Relaxed structures from a DFT study of the gas-phase oxidative addition RhCp + NH3 → RhH(NH2)Cp

They can include metastable forms and fragments. Learned potentials proposed many of the starting structures.

A free molecule (5 C, 8 H, 1 N and 1 Rh atoms, singlet), relaxed in ωB97X-D3(BJ):
15
pbc="F F F"
Rh 0.776 -0.148 0.083
C -1.446 -0.403 0.48
H -1.887 -1.26 0.986
C -0.87 0.758 1.134
H -0.854 0.938 2.208
C -0.426 1.662 0.129
H 0.034 2.634 0.295
C -0.581 1.007 -1.125
H -0.304 1.413 -2.097
C -1.269 -0.251 -0.899
H -1.547 -0.967 -1.672
H 2.126 0.602 0.336
N 1.862 -1.68 0.054
H 2.863 -1.681 0.182
H 1.523 -2.623 -0.092

The reactants' complex (5 C, 8 H, 1 N and 1 Rh atoms, triplet), relaxed in ωB97X-D3(BJ):
15
pbc="F F F"
Rh -0.484 -0.351 0.577
C 1.661 -0.417 -0.196
H 2.542 -0.45 0.445
C 0.914 -1.548 -0.658
H 1.139 -2.594 -0.45
C -0.128 -1.064 -1.511
H -0.845 -1.678 -2.056
C -0.023 0.36 -1.574
H -0.657 1.022 -2.163
C 1.083 0.755 -0.765
H 1.433 1.777 -0.615
N -1.534 0.884 2.059
H -1.402 1.861 1.824
H -2.532 0.703 2.088
H -1.167 0.739 2.995
